Relaxed structures: Pnnm PtGe2(010) on P-3m1 Ta2C(01-11)

4 cells of PtGe2(010) on 4 of Ta2C(01-11), with [001] along [1-213]; the film is strained by +4.4% and −1.3% in the plane and −1.1% along its normal. The learned potential PET-MAD placed the film on the substrate, for up to three pairs of terminations. DFT then relaxed up to 6 Å on each side of the interface, with the rest of the substrate held and the rest of the film rigid, and the same atoms of each slab alone.

The interface (20 C, 32 Ge, 16 Pt and 40 Ta atoms), relaxed in r2SCAN+rVV10:
108
Lattice="-1.5513 5.6192 0 -10.8592 -5.6192 0 0 0 35.84" pbc="T T F"
Ta -10.857 -4.558 6.921
C -10.858 -0.392 6.879
C -7.756 -0.392 6.879
C -4.653 -0.392 6.879
C -1.55 -0.392 6.879
Ta -9.306 1.061 6.921
Ta -6.203 1.061 6.921
Ta -3.1 1.061 6.921
Ta -9.308 -1.879 7.181
Ta -6.206 -1.879 7.181
Ta -4.654 3.74 7.181
Ta -1.552 3.74 7.181
Ta -10.859 -0.236 9.182
Ta -7.756 -0.236 9.182
Ta -4.654 -0.236 9.182
Ta -1.551 -0.236 9.182
C -9.308 -1.758 9.3
C -6.205 -1.758 9.3
C -4.654 3.861 9.3
C -1.551 3.861 9.3
Ta -10.861 -3.29 9.479
Ta -7.758 -3.29 9.479
Ta -6.207 2.329 9.479
Ta -3.104 2.329 9.479
Ta -9.308 -1.522 11.484
Ta -6.205 -1.521 11.484
Ta -3.103 -1.522 11.484
Ta -1.551 4.098 11.484
C -10.859 -3.05 11.672
C -7.757 -3.05 11.672
C -6.205 2.57 11.672
C -3.103 2.57 11.672
Ta -9.308 -4.578 11.859
Ta -7.757 1.042 11.859
Ta -4.654 1.042 11.859
Ta -1.551 1.042 11.859
Ta -10.848 -2.818 13.846
Ta -7.756 -2.801 13.862
Ta -6.198 2.812 13.851
Ta -3.104 2.821 13.859
C -9.304 -4.354 14.041
C -7.752 1.268 14.007
C -1.551 1.266 14.008
C -4.661 1.284 14.069
Ta -9.303 -0.272 14.181
Ta -6.215 -0.26 14.22
Ta -3.121 -0.258 14.184
Ta -1.554 5.35 14.184
Ta -7.788 1.438 16.125
Ta -1.578 1.435 16.117
Ta -9.266 -4.176 16.203
Ta -4.636 1.504 16.259
C -6.228 -0.051 16.368
C -9.3 -0.031 16.432
C -3.1 0.005 16.402
C -1.562 5.571 16.354
Ta -10.829 -1.515 16.513
Ta -4.642 -1.456 16.564
Ta -3.15 4.087 16.622
Ta -7.81 -1.575 16.691
Ge -5.907 -2.9 18.44
Ge -6.533 0.29 18.373
Ge -0.108 0.312 18.413
Ge -1.226 2.806 18.394
Pt -9.607 -3.119 18.828
Pt -5.063 3.355 18.912
Pt -10.252 -0.447 19.128
Pt -4.284 0.579 19.17
Ge -7.976 -1.379 19.769
Ge -2.121 -0.367 19.863
Ge -9.021 1.506 20.018
Ge -2.969 2.5 19.997
Ge -10.43 -3.509 21.302
Ge -4.554 -2.257 21.283
Ge -11.134 -0.818 21.422
Ge -5.358 0.621 21.421
Pt -6.851 -1.263 22.058
Pt -0.988 0.11 22.074
Pt -7.744 1.544 22.168
Pt -1.923 2.894 22.187
Ge -8.463 -3.136 22.88
Ge -9.16 -0.396 22.915
Ge -3.349 0.992 22.91
Ge -4.188 3.889 22.883
Ge -10.921 -5.273 24.41
Ge -11.696 -2.463 24.41
Ge -5.879 -1.059 24.41
Ge -6.655 1.751 24.41
Pt -9.414 -3.389 25.192
Pt -10.19 -0.579 25.192
Pt -4.372 0.825 25.192
Pt -5.148 3.635 25.192
Ge -7.875 -1.487 25.899
Ge -2.058 -0.082 25.899
Ge -8.651 1.323 25.899
Ge -2.833 2.728 25.899
Ge -10.418 -3.608 27.532
Ge -4.601 -2.203 27.532
Ge -11.194 -0.798 27.532
Ge -5.377 0.607 27.532
Pt -6.911 -1.294 28.16
Pt -1.093 0.11 28.16
Pt -7.686 1.515 28.16
Pt -1.869 2.92 28.16
Ge -8.351 -3.193 28.951
Ge -9.127 -0.383 28.951
Ge -3.31 1.022 28.951
Ge -4.085 3.831 28.951

The strained slab of Pnnm PtGe2(010) alone (32 Ge and 16 Pt atoms), relaxed in r2SCAN+rVV10:
48
Lattice="-1.5513 5.6192 0 -10.8592 -5.6192 0 0 0 24" pbc="T T F"
Ge -10.792 -5.267 6.821
Ge -11.57 -2.444 6.781
Ge -5.75 -1.047 6.794
Ge -6.529 1.765 6.806
Pt -9.38 -3.365 7.556
Pt -10.143 -0.56 7.563
Pt -4.334 0.847 7.558
Pt -5.106 3.656 7.561
Ge -7.832 -1.467 8.13
Ge -2.025 -0.06 8.133
Ge -8.617 1.347 8.131
Ge -2.79 2.75 8.127
Ge -10.416 -3.593 9.767
Ge -4.598 -2.189 9.768
Ge -11.19 -0.787 9.769
Ge -5.374 0.619 9.768
Pt -6.886 -1.277 10.474
Pt -1.066 0.129 10.472
Pt -7.66 1.534 10.472
Pt -1.845 2.937 10.474
Ge -8.408 -3.16 11.233
Ge -9.183 -0.35 11.233
Ge -3.366 1.054 11.233
Ge -4.141 3.864 11.233
Ge -10.906 -5.258 12.766
Ge -11.681 -2.449 12.766
Ge -5.864 -1.044 12.766
Ge -6.64 1.766 12.766
Pt -9.399 -3.374 13.548
Pt -10.175 -0.565 13.548
Pt -4.357 0.84 13.548
Pt -5.133 3.65 13.548
Ge -7.86 -1.472 14.255
Ge -2.043 -0.067 14.255
Ge -8.636 1.338 14.255
Ge -2.818 2.742 14.255
Ge -10.404 -3.593 15.888
Ge -4.586 -2.188 15.888
Ge -11.179 -0.783 15.888
Ge -5.362 0.622 15.888
Pt -6.896 -1.279 16.516
Pt -1.079 0.125 16.516
Pt -7.672 1.53 16.516
Pt -1.854 2.935 16.516
Ge -8.336 -3.178 17.307
Ge -9.112 -0.368 17.307
Ge -3.295 1.037 17.307
Ge -4.07 3.846 17.307
